Relaxed crystal structures

Hf5Fe2Cu (P63/mmc), relaxed in r2SCAN:
{"group": "P6_3/mmc", "cell": {"a": 4.538, "c": 16.471}, "sites": [["Hf", "2c", "1/3", "2/3", 0.25], ["Hf", "4e", 0, 0, 0.1508], ["Hf", "4f", "1/3", "2/3", 0.5509], ["Fe", "4f", "1/3", "2/3", 0.1001], ["Cu", "2d", "1/3", "2/3", 0.75]]}

Hf5Fe2Cu (R-3m), relaxed in r2SCAN:
{"group": "R-3m", "cell": {"a": 7.458, "c": 61.365}, "sites": [["Hf", "18h", 0.1346, 0.8654, 0.2825], ["Hf", "18h", 0.1365, 0.8635, 0.078], ["Hf", "18h", 0.138, 0.862, 0.78], ["Hf", "18h", 0.1433, 0.8567, 0.0229], ["Hf", "18h", 0.1578, 0.8422, 0.521], ["Fe", "18h", 0.1055, 0.8945, 0.6827], ["Fe", "18h", 0.1065, 0.8935, 0.1861], ["Cu", "6c", 0, 0, 0.116], ["Cu", "6c", 0, 0, 0.2509], ["Cu", "6c", 0, 0, 0.3856]]}

Hf5Fe2Cu (P4/mmm), relaxed in r2SCAN:
{"group": "P4/mmm", "cell": {"a": 3.161, "c": 13.94}, "sites": [["Hf", "1a", 0, 0, 0], ["Fe", "2h", 0.5, 0.5, 0.1109], ["Hf", "2g", 0, 0, 0.2238], ["Hf", "2h", 0.5, 0.5, 0.3754], ["Cu", "1b", 0, 0, 0.5]]}

Hf5Fe2Cu (P3m1), relaxed in r2SCAN:
{"group": "P3m1", "cell": {"a": 4.989, "c": 66.095}, "sites": [["Fe", "3d", 0.5, 0.5, 0], ["Fe", "3d", 0.8334, 0.1666, 0.0613], ["Fe", "3d", 0.1671, 0.8329, 0.1223], ["Cu", "3d", 0.5009, 0.4991, 0.1846], ["Cu", "3d", 0.5, 0.5, 0.4998], ["Cu", "3d", 0.4996, 0.5004, 0.8151], ["Fe", "3d", 0.8327, 0.1673, 0.8775], ["Fe", "3d", 0.1665, 0.8335, 0.9387], ["Fe", "1c", "2/3", "1/3", 0.0307], ["Fe", "1a", 0, 0, 0.0918], ["Cu", "1b", "1/3", "2/3", 0.1536], ["Fe", "1b", "1/3", "2/3", 0.9693], ["Fe", "1a", 0, 0, 0.908], ["Fe", "1c", "2/3", "1/3", 0.8464], ["Hf", "1a", 0, 0, 0.023], ["Hf", "1b", "1/3", "2/3", 0.0383], ["Hf", "1b", "1/3", "2/3", 0.0843], ["Hf", "1c", "2/3", "1/3", 0.0997], ["Hf", "1c", "2/3", "1/3", 0.146], ["Hf", "1a", 0, 0, 0.158], ["Hf", "1a", 0, 0, 0.977], ["Hf", "1c", "2/3", "1/3", 0.9618], ["Hf", "1c", "2/3", "1/3", 0.9157], ["Hf", "1b", "1/3", "2/3", 0.9004], ["Hf", "1b", "1/3", "2/3", 0.8546], ["Hf", "1a", 0, 0, 0.8412], ["Hf", "1a", 0, 0, 0.2037], ["Hf", "1a", 0, 0, 0.2486], ["Hf", "1a", 0, 0, 0.295], ["Hf", "1a", 0, 0, 0.3416], ["Hf", "1a", 0, 0, 0.3882], ["Hf", "1a", 0, 0, 0.4346], ["Hf", "1a", 0, 0, 0.4786], ["Hf", "1a", 0, 0, 0.5211], ["Hf", "1a", 0, 0, 0.5651], ["Hf", "1a", 0, 0, 0.6114], ["Hf", "1a", 0, 0, 0.658], ["Hf", "1a", 0, 0, 0.7046], ["Hf", "1a", 0, 0, 0.7511], ["Hf", "1a", 0, 0, 0.7958], ["Hf", "1b", "1/3", "2/3", 0.2243], ["Hf", "1c", "2/3", "1/3", 0.2235], ["Hf", "1b", "1/3", "2/3", 0.2717], ["Hf", "1c", "2/3", "1/3", 0.2715], ["Hf", "1b", "1/3", "2/3", 0.3183], ["Hf", "1c", "2/3", "1/3", 0.3182], ["Hf", "1b", "1/3", "2/3", 0.365], ["Hf", "1c", "2/3", "1/3", 0.365], ["Hf", "1b", "1/3", "2/3", 0.4117], ["Hf", "1c", "2/3", "1/3", 0.4117], ["Hf", "1b", "1/3", "2/3", 0.4598], ["Hf", "1c", "2/3", "1/3", 0.4598], ["Hf", "1b", "1/3", "2/3", 0.5398], ["Hf", "1c", "2/3", "1/3", 0.5398], ["Hf", "1b", "1/3", "2/3", 0.5879], ["Hf", "1c", "2/3", "1/3", 0.5879], ["Hf", "1b", "1/3", "2/3", 0.6346], ["Hf", "1c", "2/3", "1/3", 0.6346], ["Hf", "1b", "1/3", "2/3", 0.6813], ["Hf", "1c", "2/3", "1/3", 0.6814], ["Hf", "1b", "1/3", "2/3", 0.728], ["Hf", "1c", "2/3", "1/3", 0.7282], ["Hf", "1b", "1/3", "2/3", 0.7753], ["Hf", "1c", "2/3", "1/3", 0.7761]]}

Hf5Fe2Cu (P4/mmm), relaxed in r2SCAN:
{"group": "P4/mmm", "cell": {"a": 4.484, "c": 28.054}, "sites": [["Fe", "1a", 0, 0, 0], ["Fe", "1c", 0.5, 0.5, 0], ["Hf", "4i", 0, 0.5, 0.0553], ["Cu", "2g", 0, 0, 0.113], ["Fe", "2h", 0.5, 0.5, 0.1139], ["Hf", "4i", 0, 0.5, 0.1709], ["Fe", "2g", 0, 0, 0.2273], ["Fe", "2h", 0.5, 0.5, 0.2274], ["Hf", "4i", 0, 0.5, 0.2812], ["Hf", "2g", 0, 0, 0.3626], ["Hf", "2h", 0.5, 0.5, 0.3628], ["Hf", "4i", 0, 0.5, 0.4386], ["Cu", "1b", 0, 0, 0.5], ["Cu", "1d", 0.5, 0.5, 0.5]]}

Hf5Fe2Cu (Cm), relaxed in r2SCAN:
{"group": "Cm", "cell": {"a": 14.841, "b": 8.425, "c": 8.558, "beta": 126.08}, "sites": [["Fe", "2a", 0, 0, 0], ["Hf", "2a", -0.0037, 0, 0.4994], ["Hf", "2a", 0.1738, 0, 0.4187], ["Hf", "2a", 0.4366, 0, 0.1868], ["Hf", "2a", 0.8224, 0, 0.5835], ["Hf", "2a", 0.5541, 0, 0.8087], ["Hf", "4b", 0.1184, 0.2984, 0.1769], ["Hf", "4b", 0.1191, 0.3128, 0.5549], ["Hf", "4b", 0.2483, 0.2545, 0.0006], ["Hf", "4b", 0.3707, 0.186, 0.4377], ["Hf", "4b", 0.3753, 0.1962, 0.8176], ["Fe", "2a", 0.1979, 0, 0.1259], ["Cu", "2a", 0.7987, 0, 0.8728], ["Fe", "4b", 0.0328, 0.1665, 0.7988], ["Fe", "4b", 0.4656, 0.3357, 0.2048], ["Cu", "2a", 0.2101, 0, 0.7893], ["Cu", "2a", 0.7812, 0, 0.2216]]}

Hf5Fe2Cu (Cm), relaxed in r2SCAN:
{"group": "Cm", "cell": {"a": 8.659, "b": 4.988, "c": 32.988, "beta": 90.15}, "sites": [["Hf", "2a", 0, 0, 0], ["Hf", "2a", 0, 0, 0.0898], ["Hf", "2a", 0.0009, 0, 0.1826], ["Hf", "2a", 0.0019, 0, 0.276], ["Hf", "2a", 0.0028, 0, 0.3693], ["Hf", "2a", 0.0039, 0, 0.4624], ["Hf", "2a", 0.0049, 0, 0.552], ["Hf", "2a", 0.006, 0, 0.9111], ["Hf", "2a", 0.0065, 0, 0.6428], ["Hf", "2a", 0.3339, 0, 0.1353], ["Hf", "2a", 0.3351, 0, 0.0396], ["Hf", "2a", 0.3346, 0, 0.2291], ["Hf", "2a", 0.3357, 0, 0.3227], ["Hf", "2a", 0.3367, 0, 0.4161], ["Hf", "2a", 0.3378, 0, 0.5109], ["Hf", "2a", 0.3399, 0, 0.6696], ["Hf", "2a", 0.3407, 0, 0.7615], ["Hf", "2a", 0.6657, 0, 0.0405], ["Hf", "2a", 0.6668, 0, 0.1356], ["Hf", "2a", 0.668, 0, 0.2292], ["Hf", "2a", 0.669, 0, 0.3228], ["Hf", "2a", 0.6699, 0, 0.4166], ["Hf", "2a", 0.671, 0, 0.5124], ["Hf", "2a", 0.6727, 0, 0.8841], ["Hf", "2a", 0.6744, 0, 0.7921], ["Fe", "2a", 0.0073, 0, 0.7767], ["Fe", "2a", 0.1749, 0, 0.8383], ["Fe", "2a", 0.3428, 0, 0.9002], ["Fe", "2a", 0.5013, 0, 0.9615], ["Fe", "2a", 0.6731, 0, 0.6534], ["Fe", "2a", 0.8397, 0, 0.7155], ["Fe", "4b", 0.0905, 0.2507, 0.7155], ["Fe", "4b", 0.4244, 0.2491, 0.838], ["Cu", "2a", 0.5053, 0, 0.5907], ["Cu", "4b", 0.2507, 0.2504, 0.9618], ["Cu", "4b", 0.2558, 0.2494, 0.5907]]}

Hf5Fe2Cu (Cmcm), relaxed in r2SCAN:
{"group": "Cmcm", "cell": {"a": 13.693, "b": 7.538, "c": 5.533}, "sites": [["Hf", "8e", 0.3256, 0, 0], ["Hf", "4c", 0, 0.2396, 0.25], ["Hf", "8g", 0.1234, 0.8846, 0.25], ["Cu", "4c", 0, 0.597, 0.25], ["Fe", "8g", 0.3019, 0.703, 0.25]]}

Hf5Fe2Cu (P4mm), relaxed in r2SCAN:
{"group": "P4mm", "cell": {"a": 3.158, "c": 41.972}, "sites": [["Hf", "1a", 0, 0, 0], ["Hf", "1a", 0, 0, 0.074], ["Hf", "1a", 0, 0, 0.1481], ["Hf", "1a", 0, 0, 0.2221], ["Hf", "1a", 0, 0, 0.296], ["Hf", "1a", 0, 0, 0.3698], ["Hf", "1a", 0, 0, 0.4761], ["Hf", "1a", 0, 0, 0.66], ["Hf", "1a", 0, 0, 0.7429], ["Hf", "1a", 0, 0, 0.926], ["Hf", "1b", 0.5, 0.5, 0.4218], ["Hf", "1b", 0.5, 0.5, 0.5274], ["Hf", "1b", 0.5, 0.5, 0.61], ["Hf", "1b", 0.5, 0.5, 0.7927], ["Hf", "1b", 0.5, 0.5, 0.8756], ["Fe", "1b", 0.5, 0.5, 0.0372], ["Fe", "1b", 0.5, 0.5, 0.1111], ["Fe", "1b", 0.5, 0.5, 0.1851], ["Fe", "1b", 0.5, 0.5, 0.2592], ["Fe", "1b", 0.5, 0.5, 0.3334], ["Fe", "1b", 0.5, 0.5, 0.9633], ["Cu", "1a", 0, 0, 0.5684], ["Cu", "1a", 0, 0, 0.8341], ["Cu", "1b", 0.5, 0.5, 0.7014]]}
